Relaxed structures from a DFT study of these cases:
- bulk tetragonal (P4mm) KNbO3; stress-free
- bulk fcc Ag; stress-free
- a shorted capacitor of tetragonal (P4mm) KNbO3 (001) between Ag(001) electrodes; 17 cation planes thick, ending in KO, fcc Ag strained to fit the film, abrupt single-domain model

They can include metastable forms, forms that only their symmetry keeps from distorting, and reference structures, such as a clean host or a free molecule. Many lattices were held, and may come from another functional. Learned potentials proposed many of the starting structures, and made any amorphous part.

A periodic stack of film and electrode (10 Ag, 9 K, 8 Nb and 25 O atoms), relaxed in r2SCAN+rVV10 with its third lattice vector free:
52
Lattice="3.9696 0 0 0 3.9696 0 0 0 45.6163" pbc="T T T"
K 0 0 0.149
O 1.985 0 1.91
O 0 1.985 1.91
Nb 1.985 1.985 1.948
K 0 0 3.945
O 1.985 1.985 3.88
O 1.985 0 5.888
O 0 1.985 5.888
Nb 1.985 1.985 5.967
K 0 0 7.93
O 1.985 1.985 7.886
O 1.985 0 9.893
O 0 1.985 9.893
Nb 1.985 1.985 9.977
K 0 0 11.937
O 1.985 1.985 11.895
O 1.985 0 13.903
O 0 1.985 13.903
Nb 1.985 1.985 13.988
K 0 0 15.948
O 1.985 1.985 15.905
O 1.985 0 17.914
O 0 1.985 17.914
Nb 1.985 1.985 17.999
O 1.985 1.985 19.917
K 0 0 19.959
O 1.985 0 21.927
O 0 1.985 21.927
Nb 1.985 1.985 22.012
O 1.985 1.985 23.93
K 0 0 23.973
O 1.985 0 25.942
O 0 1.985 25.942
Nb 1.985 1.985 26.028
O 1.985 1.985 27.945
K 0 0 27.973
O 1.985 0 29.958
O 0 1.985 29.958
Nb 1.985 1.985 30.058
K 0 0 31.837
O 1.985 1.985 31.961
Ag 1.985 1.985 34.277
Ag 0 0 34.785
Ag 1.985 0 36.703
Ag 0 1.985 36.703
Ag 0 0 38.837
Ag 1.985 1.985 38.836
Ag 1.985 0 40.968
Ag 0 1.985 40.968
Ag 0 0 42.884
Ag 1.985 1.985 43.391
O 1.985 1.985 45.51
